Relaxed structures from a DFT study of these cases:
- Si in place of one Rh atom in the top plane of the stepped Rh(211) surface
- Si in place of one Rh atom 0.7 Å below the stepped Rh(211) surface
- Si in place of one Rh atom 2.2 Å below the stepped Rh(211) surface
- Si in place of one Rh atom 4.5 Å below the stepped Rh(211) surface

They can include metastable forms, forms that only their symmetry keeps from distorting, and reference structures, such as a clean host or a free molecule. Many lattices were held, and may come from another functional. Learned potentials proposed many of the starting structures, and made any amorphous part.

A slab (55 Rh and 1 Si atoms), relaxed in rev-vdW-DF2 with the first 16 atoms held:
56
Lattice="8.5123 0 0 -1.7025 8.3403 0 0 0 23.6" pbc="T T F"
Rh 4.256 1.738 5.5
Rh 5.959 3.823 5.5
Rh -0.851 5.908 5.5
Rh 0.851 7.993 5.5
Rh 6.81 1.39 6.277
Rh 0 3.475 6.277
Rh 1.702 5.56 6.277
Rh 3.405 7.645 6.277
Rh 0.851 1.042 7.054
Rh 2.554 3.128 7.054
Rh 4.256 5.213 7.054
Rh 5.959 7.298 7.054
Rh 3.405 0.695 7.831
Rh 5.107 2.78 7.831
Rh 6.81 4.865 7.831
Rh 0 6.95 7.831
Rh 5.979 0.335 8.575
Rh 7.677 2.416 8.575
Rh 0.87 4.506 8.578
Rh 2.569 6.586 8.578
Rh 1.716 2.071 9.378
Rh 3.416 4.161 9.382
Rh 5.124 6.245 9.378
Rh -1.692 8.332 9.384
Rh 4.265 1.728 10.14
Rh 5.969 3.816 10.14
Rh -0.845 5.903 10.142
Rh 0.857 7.988 10.142
Rh 6.811 1.389 10.898
Rh 0.014 3.485 10.874
Rh 1.701 5.561 10.912
Rh 3.399 7.629 10.874
Rh 0.847 1.039 11.706
Rh 2.548 3.127 11.696
Rh 4.255 5.219 11.696
Rh 5.961 7.303 11.706
Rh 5.098 2.788 12.444
Rh 3.398 0.699 12.451
Rh 6.805 4.871 12.451
Rh -0.005 6.954 12.463
Rh 5.978 0.33 13.202
Rh 7.682 2.417 13.202
Rh 0.856 4.498 13.226
Rh 2.574 6.602 13.226
Rh 1.716 2.076 14.042
Rh 5.119 6.243 14.042
Rh 8.505 0.006 14.126
Rh 3.42 4.158 14.068
Rh 4.261 1.75 14.739
Rh 5.948 3.815 14.739
Rh -0.854 5.882 14.747
Rh 0.876 8 14.747
Si 6.731 1.455 15.26
Rh -0.044 3.467 15.463
Rh 1.669 5.588 15.451
Rh 3.404 7.69 15.463

A slab (55 Rh and 1 Si atoms), relaxed in rev-vdW-DF2 with the first 16 atoms held:
56
Lattice="8.5123 0 0 -1.7025 8.3403 0 0 0 23.6" pbc="T T F"
Rh 4.256 1.738 5.5
Rh 5.959 3.823 5.5
Rh -0.851 5.908 5.5
Rh 0.851 7.993 5.5
Rh 6.81 1.39 6.277
Rh 0 3.475 6.277
Rh 1.702 5.56 6.277
Rh 3.405 7.645 6.277
Rh 0.851 1.042 7.054
Rh 2.554 3.128 7.054
Rh 4.256 5.213 7.054
Rh 5.959 7.298 7.054
Rh 3.405 0.695 7.831
Rh 5.107 2.78 7.831
Rh 6.81 4.865 7.831
Rh 0 6.95 7.831
Rh 5.973 0.336 8.582
Rh 7.682 2.416 8.575
Rh 0.871 4.502 8.581
Rh 2.575 6.585 8.575
Rh 1.714 2.074 9.382
Rh 3.418 4.161 9.382
Rh 5.114 6.249 9.378
Rh -1.695 8.335 9.378
Rh 4.262 1.733 10.149
Rh 5.974 3.828 10.119
Rh -0.849 5.906 10.143
Rh 0.849 7.977 10.119
Rh 6.815 1.391 10.903
Rh 0 3.477 10.906
Rh 1.7 5.56 10.906
Rh 3.405 7.641 10.903
Rh 0.853 1.043 11.704
Rh 2.551 3.13 11.705
Rh 4.256 5.211 11.704
Rh 5.966 7.292 11.697
Rh 6.796 4.871 12.443
Rh -0.008 6.962 12.443
Rh 3.409 0.701 12.467
Rh 5.102 2.774 12.467
Rh 5.975 0.334 13.192
Rh 7.685 2.423 13.222
Rh 0.864 4.507 13.233
Rh 2.568 6.581 13.222
Rh 8.508 0 14.067
Rh 1.735 2.073 14.079
Rh 3.423 4.14 14.079
Rh 5.107 6.259 14.067
Si 4.246 1.747 14.611
Rh 5.967 3.852 14.737
Rh -0.857 5.913 14.743
Rh 0.824 7.978 14.737
Rh 6.62 1.472 15.432
Rh 3.286 7.816 15.432
Rh -0.051 3.508 15.462
Rh 1.66 5.604 15.462

A slab (55 Rh and 1 Si atoms), relaxed in rev-vdW-DF2 with the first 16 atoms held:
56
Lattice="8.5123 0 0 -1.7025 8.3403 0 0 0 23.6" pbc="T T F"
Rh 4.256 1.738 5.5
Rh 5.959 3.823 5.5
Rh -0.851 5.908 5.5
Rh 0.851 7.993 5.5
Rh 6.81 1.39 6.277
Rh 0 3.475 6.277
Rh 1.702 5.56 6.277
Rh 3.405 7.645 6.277
Rh 0.851 1.042 7.054
Rh 2.554 3.128 7.054
Rh 4.256 5.213 7.054
Rh 5.959 7.298 7.054
Rh 3.405 0.695 7.831
Rh 5.107 2.78 7.831
Rh 6.81 4.865 7.831
Rh 0 6.95 7.831
Rh 5.98 0.33 8.58
Rh 7.677 2.415 8.573
Rh 0.868 4.504 8.579
Rh 2.574 6.591 8.573
Rh 1.713 2.072 9.377
Rh 3.42 4.162 9.377
Rh 5.121 6.253 9.384
Rh -1.698 8.327 9.384
Rh 4.27 1.726 10.137
Rh 5.97 3.816 10.138
Rh -0.842 5.9 10.14
Rh 0.86 7.983 10.138
Rh 6.815 1.385 10.922
Rh 0.009 3.474 10.897
Rh 1.706 5.552 10.897
Rh 3.411 7.641 10.922
Rh 0.849 1.038 11.687
Rh 2.557 3.125 11.695
Rh 4.26 5.216 11.687
Rh 5.927 7.324 11.757
Rh 3.418 0.697 12.447
Rh 5.108 2.767 12.447
Rh 6.804 4.871 12.438
Rh -0.007 6.955 12.438
Si 5.935 0.368 13.215
Rh 7.677 2.414 13.203
Rh 0.87 4.502 13.215
Rh 2.575 6.59 13.203
Rh 1.72 2.066 14.056
Rh 3.427 4.157 14.056
Rh 5.123 6.231 14.061
Rh -1.676 8.33 14.061
Rh 4.263 1.732 14.713
Rh 5.968 3.817 14.729
Rh -0.841 5.899 14.721
Rh 0.859 7.985 14.729
Rh 6.766 1.375 15.359
Rh -0.029 3.485 15.437
Rh 1.687 5.587 15.437
Rh 3.411 7.692 15.359

A slab (55 Rh and 1 Si atoms), relaxed in rev-vdW-DF2 with the first 16 atoms held:
56
Lattice="8.5123 0 0 -1.7025 8.3403 0 0 0 23.6" pbc="T T F"
Rh 4.256 1.738 5.5
Rh 5.959 3.823 5.5
Rh -0.851 5.908 5.5
Rh 0.851 7.993 5.5
Rh 6.81 1.39 6.277
Rh 0 3.475 6.277
Rh 1.702 5.56 6.277
Rh 3.405 7.645 6.277
Rh 0.851 1.042 7.054
Rh 2.554 3.128 7.054
Rh 4.256 5.213 7.054
Rh 5.959 7.298 7.054
Rh 3.405 0.695 7.831
Rh 5.107 2.78 7.831
Rh 6.81 4.865 7.831
Rh 0 6.95 7.831
Rh 5.991 0.345 8.61
Rh 7.67 2.402 8.609
Rh 0.866 4.502 8.572
Rh 2.572 6.592 8.572
Rh 8.51 0.002 9.384
Rh 1.713 2.08 9.375
Rh 3.416 4.161 9.382
Rh 5.115 6.245 9.375
Rh -0.848 5.905 10.136
Rh 0.854 7.991 10.136
Rh 4.287 1.725 10.152
Rh 5.977 3.795 10.152
Si 6.807 1.394 10.88
Rh 0.007 3.482 10.899
Rh 1.703 5.56 10.9
Rh 3.4 7.637 10.899
Rh 0.824 1.052 11.68
Rh 2.552 3.131 11.698
Rh 4.253 5.214 11.698
Rh 5.944 7.322 11.68
Rh 3.392 0.706 12.446
Rh 5.102 2.785 12.443
Rh 6.796 4.875 12.446
Rh -0.017 6.964 12.439
Rh 5.974 0.369 13.177
Rh 7.643 2.413 13.177
Rh 0.859 4.509 13.213
Rh 2.563 6.596 13.213
Rh 1.705 2.079 14.048
Rh 5.114 6.253 14.048
Rh 8.509 0.003 14.051
Rh 3.407 4.169 14.061
Rh 4.251 1.742 14.737
Rh 5.953 3.827 14.737
Rh -0.855 5.912 14.723
Rh 0.846 7.996 14.723
Rh 6.766 1.426 15.437
Rh -0.035 3.513 15.438
Rh 1.665 5.591 15.447
Rh 3.361 7.672 15.437
